Relaxed structures from a DFT study of these cases:
- O in place of one Si atom in the top plane of the Co/Si-terminated CoSi(100) surface
- O in place of one Si atom 0.6 Å below the Co/Si-terminated CoSi(100) surface
- O in place of one Si atom 3.0 Å below the Co/Si-terminated CoSi(100) surface
- O in place of one Si atom 4.4 Å below the Co/Si-terminated CoSi(100) surface

They can include metastable forms, forms that only their symmetry keeps from distorting, and reference structures, such as a clean host or a free molecule. Many lattices were held, and may come from another functional. Learned potentials proposed many of the starting structures, and made any amorphous part.

A slab (40 Co, 1 O and 39 Si atoms), relaxed in rev-vdW-DF2 with the first 24 atoms held:
80
Lattice="8.833 0 0 0 8.833 0 0 0 23.3" pbc="T T F"
Co 3.776 1.568 5.5
Co 8.193 1.568 5.5
Co 3.776 5.985 5.5
Co 8.193 5.985 5.5
Si 2.903 3.722 5.555
Si 7.319 3.722 5.555
Si 2.903 8.139 5.555
Si 7.319 8.139 5.555
Si 1.514 1.514 6.374
Si 5.93 1.514 6.374
Co 0.64 3.776 6.428
Co 5.056 3.776 6.428
Si 1.514 5.93 6.374
Si 5.93 5.93 6.374
Co 0.64 8.193 6.428
Co 5.056 8.193 6.428
Co 2.848 2.848 7.708
Co 7.265 2.848 7.708
Co 2.848 7.265 7.708
Co 7.265 7.265 7.708
Si 3.722 0.695 7.763
Si 8.139 0.695 7.763
Si 3.722 5.111 7.763
Si 8.139 5.111 7.763
Co 1.577 0.635 8.637
Co 5.992 0.633 8.629
Si 0.692 2.896 8.571
Si 5.103 2.894 8.566
Co 1.576 5.043 8.636
Co 5.993 5.047 8.631
Si 0.689 7.307 8.564
Si 5.102 7.308 8.563
Co 3.773 1.559 9.922
Co 8.201 1.561 9.917
Co 3.772 5.968 9.921
Co 8.2 5.965 9.919
Si 2.895 3.706 9.99
Si 7.329 3.712 9.973
Si 2.899 8.125 9.97
Si 7.318 8.125 9.962
Si 1.514 1.509 10.804
Si 5.929 1.502 10.779
Co 5.052 3.761 10.832
Si 1.512 5.907 10.797
Si 5.925 5.921 10.776
Co 0.639 8.175 10.82
Co 5.052 8.176 10.826
Co 0.651 3.752 10.878
Co 7.246 2.843 12.11
Co 2.828 7.257 12.116
Co 7.246 7.255 12.103
Si 3.708 0.678 12.18
Si 8.144 0.684 12.169
Co 2.831 2.844 12.168
Si 3.711 5.093 12.199
Si 8.137 5.08 12.188
Co 5.999 0.625 12.98
Co 1.56 0.656 13.02
Si 5.128 2.919 12.999
Co 5.979 5.084 12.987
Si 0.673 7.327 12.97
Si 5.084 7.312 12.996
Si 0.738 2.863 13.133
Co 1.573 5.051 13.056
Co 8.101 1.526 14.246
Co 3.836 1.577 14.248
Co 3.688 5.975 14.327
Co 8.118 5.998 14.269
Si 7.322 3.725 14.472
Si 7.273 8.149 14.539
Si 2.883 8.221 14.503
Si 2.976 3.714 14.656
Co 0.634 8.222 15.023
Co 5.184 3.814 15.126
Si 5.87 6.027 15.143
Si 1.462 6.127 15.133
Co 5.072 8.211 15.102
Si 5.928 1.579 15.166
Co 0.56 3.97 15.17
O 2.022 3.14 15.89

A slab (40 Co, 1 O and 39 Si atoms), relaxed in rev-vdW-DF2 with the first 24 atoms held:
80
Lattice="8.833 0 0 0 8.833 0 0 0 23.3" pbc="T T F"
Co 3.776 1.568 5.5
Co 8.193 1.568 5.5
Co 3.776 5.985 5.5
Co 8.193 5.985 5.5
Si 2.903 3.722 5.555
Si 7.319 3.722 5.555
Si 2.903 8.139 5.555
Si 7.319 8.139 5.555
Si 1.514 1.514 6.374
Si 5.93 1.514 6.374
Co 0.64 3.776 6.428
Co 5.056 3.776 6.428
Si 1.514 5.93 6.374
Si 5.93 5.93 6.374
Co 0.64 8.193 6.428
Co 5.056 8.193 6.428
Co 2.848 2.848 7.708
Co 7.265 2.848 7.708
Co 2.848 7.265 7.708
Co 7.265 7.265 7.708
Si 3.722 0.695 7.763
Si 8.139 0.695 7.763
Si 3.722 5.111 7.763
Si 8.139 5.111 7.763
Co 1.574 0.633 8.633
Co 5.995 0.633 8.631
Si 0.687 2.894 8.569
Si 5.106 2.893 8.565
Co 1.574 5.045 8.633
Co 5.994 5.046 8.633
Si 0.686 7.308 8.564
Si 5.106 7.309 8.563
Co 3.78 1.555 9.918
Co 8.192 1.56 9.922
Co 3.778 5.968 9.918
Co 8.193 5.971 9.924
Si 2.902 3.708 9.973
Si 7.323 3.709 9.982
Si 2.902 8.125 9.965
Si 7.32 8.129 9.974
Si 1.51 1.504 10.789
Si 5.936 1.509 10.788
Co 5.06 3.762 10.828
Si 1.511 5.908 10.784
Si 5.928 5.921 10.784
Co 0.638 8.175 10.83
Co 5.057 8.176 10.82
Co 0.642 3.75 10.857
Co 2.833 2.837 12.12
Co 7.281 2.837 12.148
Co 2.836 7.248 12.107
Co 7.26 7.248 12.12
Si 3.718 0.673 12.174
Si 8.158 0.693 12.204
Si 3.72 5.084 12.198
Si 8.142 5.076 12.195
Co 1.563 0.639 12.989
Co 6.015 0.645 12.994
Si 5.127 2.898 12.984
Co 1.574 5.069 13.015
Co 5.981 5.071 13.015
Si 0.695 7.316 12.984
Si 5.085 7.317 12.981
Si 0.743 2.859 13.083
Co 3.783 1.599 14.239
Co 3.697 6.008 14.311
Co 8.164 5.986 14.303
Co 8.183 1.55 14.438
Si 2.878 3.707 14.526
Si 7.305 3.745 14.52
Si 7.235 8.061 14.451
Si 2.873 8.214 14.497
Co 0.66 3.847 15.139
Co 5.096 3.789 15.108
Co 5.08 8.201 15.099
Co 0.574 8.316 15.115
Si 5.872 1.578 15.16
Si 1.471 6.043 15.156
Si 5.86 5.993 15.174
O 0.461 1.126 15.768

A slab (40 Co, 1 O and 39 Si atoms), relaxed in rev-vdW-DF2 with the first 24 atoms held:
80
Lattice="8.833 0 0 0 8.833 0 0 0 23.3" pbc="T T F"
Co 3.776 1.568 5.5
Co 8.193 1.568 5.5
Co 3.776 5.985 5.5
Co 8.193 5.985 5.5
Si 2.903 3.722 5.555
Si 7.319 3.722 5.555
Si 2.903 8.139 5.555
Si 7.319 8.139 5.555
Si 1.514 1.514 6.374
Si 5.93 1.514 6.374
Co 0.64 3.776 6.428
Co 5.056 3.776 6.428
Si 1.514 5.93 6.374
Si 5.93 5.93 6.374
Co 0.64 8.193 6.428
Co 5.056 8.193 6.428
Co 2.848 2.848 7.708
Co 7.265 2.848 7.708
Co 2.848 7.265 7.708
Co 7.265 7.265 7.708
Si 3.722 0.695 7.763
Si 8.139 0.695 7.763
Si 3.722 5.111 7.763
Si 8.139 5.111 7.763
Co 1.575 0.63 8.631
Co 5.993 0.63 8.636
Si 0.688 2.893 8.565
Si 5.106 2.894 8.563
Co 5.994 5.047 8.634
Co 1.576 5.05 8.631
Si 0.688 7.309 8.565
Si 5.105 7.309 8.566
Co 3.788 1.553 9.915
Co 8.193 1.556 9.921
Co 3.785 5.971 9.925
Co 8.197 5.97 9.92
Si 2.91 3.713 9.963
Si 7.319 3.706 9.981
Si 2.906 8.128 9.971
Si 7.317 8.123 9.973
Si 1.511 1.499 10.785
Si 5.927 1.508 10.797
Co 0.639 3.754 10.835
Co 5.063 3.762 10.832
Si 1.518 5.915 10.787
Si 5.929 5.919 10.793
Co 0.639 8.179 10.833
Co 5.052 8.184 10.837
Co 2.84 2.827 12.075
Co 7.248 2.834 12.142
Co 7.263 7.25 12.118
Co 2.837 7.265 12.11
Si 3.722 0.684 12.22
Si 8.132 0.674 12.187
Si 3.713 5.058 12.226
Si 8.144 5.076 12.19
Co 1.574 0.626 13.024
Co 5.979 0.648 13.024
Si 0.752 2.897 13.024
Si 5.066 2.925 13.018
Co 1.582 5.059 12.981
Co 6.004 5.054 13.016
Si 0.696 7.287 12.982
Si 5.115 7.309 12.984
Co 3.745 1.622 14.348
Co 8.13 1.558 14.305
Co 3.758 6.039 14.273
Co 8.177 5.952 14.309
Si 7.299 8.114 14.533
Si 7.365 3.735 14.578
Si 2.884 8.141 14.574
Co 0.761 3.786 15.093
Co 5.178 3.764 15.109
Si 1.563 5.961 15.105
Co 0.649 8.092 15.13
Co 5.093 8.201 15.103
Si 1.308 1.355 15.23
Si 5.915 1.553 15.174
Si 5.905 6.005 15.156
O 2.356 2.552 15.644

A slab (40 Co, 1 O and 39 Si atoms), relaxed in rev-vdW-DF2 with the first 24 atoms held:
80
Lattice="8.833 0 0 0 8.833 0 0 0 23.3" pbc="T T F"
Co 3.776 1.568 5.5
Co 8.193 1.568 5.5
Co 3.776 5.985 5.5
Co 8.193 5.985 5.5
Si 2.903 3.722 5.555
Si 7.319 3.722 5.555
Si 2.903 8.139 5.555
Si 7.319 8.139 5.555
Si 1.514 1.514 6.374
Si 5.93 1.514 6.374
Co 0.64 3.776 6.428
Co 5.056 3.776 6.428
Si 1.514 5.93 6.374
Si 5.93 5.93 6.374
Co 0.64 8.193 6.428
Co 5.056 8.193 6.428
Co 2.848 2.848 7.708
Co 7.265 2.848 7.708
Co 2.848 7.265 7.708
Co 7.265 7.265 7.708
Si 3.722 0.695 7.763
Si 8.139 0.695 7.763
Si 3.722 5.111 7.763
Si 8.139 5.111 7.763
Co 1.576 0.632 8.628
Co 5.993 0.633 8.632
Si 0.689 2.897 8.567
Si 5.106 2.897 8.564
Co 1.575 5.048 8.634
Co 5.993 5.047 8.634
Si 0.688 7.307 8.565
Si 5.103 7.306 8.566
Co 3.785 1.557 9.913
Co 8.197 1.562 9.918
Co 3.781 5.96 9.929
Co 8.202 5.965 9.924
Si 2.907 3.713 9.972
Si 7.319 3.711 9.986
Si 2.903 8.121 9.965
Si 7.32 8.124 9.964
Si 1.513 1.502 10.779
Si 5.929 1.508 10.787
Co 5.057 3.764 10.837
Si 1.518 5.907 10.801
Si 5.925 5.914 10.794
Co 0.639 8.178 10.822
Co 5.055 8.18 10.822
Co 0.643 3.76 10.859
Co 2.829 2.831 12.097
Co 7.229 2.832 12.132
Co 2.827 7.257 12.1
Co 7.26 7.26 12.098
Si 3.723 0.674 12.179
Si 8.143 0.682 12.182
Si 8.142 5.083 12.203
Si 3.695 5.047 12.256
Co 1.578 0.626 12.991
Co 6 0.639 13.01
Si 0.749 2.901 13.048
Si 5.045 2.905 13.019
Co 6.002 5.051 13.016
Si 0.681 7.299 12.979
Si 5.125 7.319 12.974
Co 1.558 5.058 13.055
Co 3.71 1.504 14.296
Co 8.15 1.568 14.291
Co 8.154 5.979 14.303
Co 3.788 6.077 14.259
Si 7.321 8.141 14.531
Si 2.902 8.152 14.546
Si 7.296 3.711 14.561
Si 1.51 1.553 15.138
Co 5.123 3.778 15.095
Si 5.92 6.018 15.148
Co 0.677 8.197 15.082
Co 5.117 8.219 15.107
Si 5.873 1.582 15.153
Co 0.626 3.69 15.194
Si 1.569 6.048 15.177
O 1.557 4.837 16.292

A slab (40 Co, 1 O and 39 Si atoms), relaxed in rev-vdW-DF2 with the first 24 atoms held:
80
Lattice="8.833 0 0 0 8.833 0 0 0 23.3" pbc="T T F"
Co 3.776 1.568 5.5
Co 8.193 1.568 5.5
Co 3.776 5.985 5.5
Co 8.193 5.985 5.5
Si 2.903 3.722 5.555
Si 7.319 3.722 5.555
Si 2.903 8.139 5.555
Si 7.319 8.139 5.555
Si 1.514 1.514 6.374
Si 5.93 1.514 6.374
Co 0.64 3.776 6.428
Co 5.056 3.776 6.428
Si 1.514 5.93 6.374
Si 5.93 5.93 6.374
Co 0.64 8.193 6.428
Co 5.056 8.193 6.428
Co 2.848 2.848 7.708
Co 7.265 2.848 7.708
Co 2.848 7.265 7.708
Co 7.265 7.265 7.708
Si 3.722 0.695 7.763
Si 8.139 0.695 7.763
Si 3.722 5.111 7.763
Si 8.139 5.111 7.763
Co 1.577 0.63 8.627
Co 5.993 0.636 8.637
Si 0.695 2.891 8.574
Si 5.108 2.89 8.566
Co 1.579 5.05 8.626
Co 5.996 5.045 8.629
Si 0.699 7.314 8.57
Si 5.108 7.315 8.568
Co 3.777 1.561 9.885
Co 8.209 1.56 9.922
Co 3.782 5.977 9.902
Co 8.191 5.975 9.912
Si 2.897 3.705 9.978
Si 7.308 3.693 9.968
Si 7.317 8.132 9.974
Si 2.943 8.179 10.027
Si 1.568 1.489 10.817
Si 5.846 1.46 10.84
Co 0.634 3.784 10.826
Co 5.047 3.76 10.816
Si 1.512 5.933 10.771
Si 5.923 5.918 10.782
Co 5.091 8.147 10.828
Co 0.643 8.172 10.827
Co 7.227 2.841 12.109
Co 2.81 2.903 12.141
Co 2.86 7.195 12.082
Co 7.256 7.243 12.12
Si 8.137 0.697 12.155
Si 3.727 5.081 12.199
Si 8.122 5.088 12.183
Si 5.063 2.833 12.939
Co 6.06 0.608 13.024
Co 1.428 0.748 13.044
Si 0.655 2.929 12.988
Co 5.976 5.035 13.009
Co 1.558 5.073 13.016
Si 0.668 7.302 12.988
Si 5.097 7.33 12.993
O 3.105 8.819 13.279
Co 3.737 1.56 14.239
Co 8.122 1.582 14.302
Co 3.751 5.952 14.337
Co 8.138 5.971 14.31
Si 2.866 3.709 14.529
Si 7.282 3.725 14.542
Si 7.331 8.138 14.515
Si 2.924 8.059 14.854
Si 5.889 1.588 15.143
Co 5.064 3.741 15.075
Co 0.652 3.789 15.123
Co 0.69 8.203 15.115
Si 1.412 1.609 15.22
Si 1.472 5.975 15.156
Si 5.904 5.961 15.156
Co 5.15 8.188 15.17

A slab (40 Co, 1 O and 39 Si atoms), relaxed in rev-vdW-DF2 with the first 24 atoms held:
80
Lattice="8.833 0 0 0 8.833 0 0 0 23.3" pbc="T T F"
Co 3.776 1.568 5.5
Co 8.193 1.568 5.5
Co 3.776 5.985 5.5
Co 8.193 5.985 5.5
Si 2.903 3.722 5.555
Si 7.319 3.722 5.555
Si 2.903 8.139 5.555
Si 7.319 8.139 5.555
Si 1.514 1.514 6.374
Si 5.93 1.514 6.374
Co 0.64 3.776 6.428
Co 5.056 3.776 6.428
Si 1.514 5.93 6.374
Si 5.93 5.93 6.374
Co 0.64 8.193 6.428
Co 5.056 8.193 6.428
Co 2.848 2.848 7.708
Co 7.265 2.848 7.708
Co 2.848 7.265 7.708
Co 7.265 7.265 7.708
Si 3.722 0.695 7.763
Si 8.139 0.695 7.763
Si 3.722 5.111 7.763
Si 8.139 5.111 7.763
Si 5.111 7.295 8.536
Co 1.582 0.637 8.639
Co 5.979 0.626 8.556
Si 0.685 2.914 8.571
Si 5.146 2.872 8.611
Co 6 5.043 8.627
Co 1.578 5.059 8.644
Si 0.672 7.322 8.567
Co 3.789 1.577 9.907
Co 8.225 1.582 9.912
Co 3.751 5.993 9.914
Co 8.179 6.001 9.915
Si 7.247 3.64 10.02
Si 2.907 3.727 9.989
Si 2.856 8.113 9.964
Si 7.285 8.205 9.987
Co 5.042 8.078 10.72
Si 1.512 1.529 10.797
Co 0.629 3.795 10.833
Si 5.949 5.944 10.77
Si 1.495 5.958 10.799
Co 0.624 8.203 10.834
Co 5.035 3.858 10.87
O 5.025 1.033 11.321
Co 2.858 7.341 12.147
Co 7.244 7.305 12.133
Si 8.086 0.768 12.15
Co 2.809 2.881 12.155
Co 7.272 2.931 12.179
Si 3.712 5.149 12.21
Si 8.136 5.142 12.19
Si 3.65 0.694 12.32
Co 1.519 0.708 13.044
Si 0.671 2.963 13.018
Si 5.136 2.97 13.022
Co 1.568 5.138 13.023
Co 5.99 5.137 13.034
Si 0.67 7.38 13.009
Si 5.109 7.357 13.024
Co 6.024 0.709 13.106
Co 3.735 1.634 14.349
Co 8.143 1.631 14.339
Co 3.716 6.042 14.335
Co 8.136 6.047 14.317
Si 2.892 3.8 14.547
Si 7.309 3.801 14.541
Si 7.307 8.217 14.541
Si 2.88 8.213 14.599
Co 0.678 3.861 15.133
Co 5.09 3.869 15.14
Co 0.668 8.269 15.133
Co 5.084 8.271 15.141
Si 1.456 1.655 15.196
Si 5.894 1.668 15.219
Si 1.459 6.069 15.181
Si 5.885 6.077 15.19

A slab (40 Co, 1 O and 39 Si atoms), relaxed in rev-vdW-DF2 with the first 24 atoms held:
80
Lattice="8.833 0 0 0 8.833 0 0 0 23.3" pbc="T T F"
Co 3.776 1.568 5.5
Co 8.193 1.568 5.5
Co 3.776 5.985 5.5
Co 8.193 5.985 5.5
Si 2.903 3.722 5.555
Si 7.319 3.722 5.555
Si 2.903 8.139 5.555
Si 7.319 8.139 5.555
Si 1.514 1.514 6.374
Si 5.93 1.514 6.374
Co 0.64 3.776 6.428
Co 5.056 3.776 6.428
Si 1.514 5.93 6.374
Si 5.93 5.93 6.374
Co 0.64 8.193 6.428
Co 5.056 8.193 6.428
Co 2.848 2.848 7.708
Co 7.265 2.848 7.708
Co 2.848 7.265 7.708
Co 7.265 7.265 7.708
Si 3.722 0.695 7.763
Si 8.139 0.695 7.763
Si 3.722 5.111 7.763
Si 8.139 5.111 7.763
Si 5.09 2.96 8.529
Co 1.579 0.61 8.62
Si 0.693 2.899 8.567
Co 6.004 5.042 8.645
Co 1.57 5.051 8.632
Si 0.673 7.309 8.571
Si 5.105 7.295 8.573
Co 5.995 0.604 8.656
Co 3.633 1.449 9.936
Co 8.26 1.569 9.909
O 5.442 2.008 9.939
Co 3.761 5.954 9.915
Co 8.186 5.99 9.928
Si 2.886 3.711 9.99
Si 7.333 3.7 10.017
Si 2.871 8.078 9.996
Si 7.282 8.169 10.036
Si 1.499 1.479 10.819
Co 0.652 3.767 10.846
Si 1.502 5.914 10.799
Si 5.932 5.923 10.798
Co 5.03 8.087 10.836
Co 5.048 3.822 10.887
Co 0.626 8.159 10.856
Si 8.071 0.712 12.14
Co 2.835 2.832 12.142
Co 2.833 7.221 12.148
Si 3.773 0.675 12.175
Co 7.307 2.869 12.154
Si 3.725 5.072 12.227
Si 8.145 5.09 12.212
Co 7.252 7.244 12.153
Co 1.589 0.635 13.021
Co 5.994 0.629 13.044
Si 5.156 2.834 12.961
Si 0.69 2.887 13.013
Co 1.574 5.06 13.037
Co 6.002 5.064 13.046
Si 0.68 7.321 13.019
Si 5.105 7.304 13.015
Co 8.143 1.548 14.316
Co 3.722 1.556 14.317
Co 3.727 5.968 14.336
Co 8.145 5.979 14.335
Si 2.9 3.718 14.532
Si 7.32 3.722 14.528
Si 2.894 8.144 14.533
Si 7.31 8.155 14.539
Co 0.683 3.783 15.128
Co 5.096 3.768 15.095
Co 0.68 8.205 15.128
Co 5.085 8.193 15.129
Si 1.472 1.584 15.168
Si 5.889 1.579 15.17
Si 1.473 6.004 15.183
Si 5.89 5.997 15.182
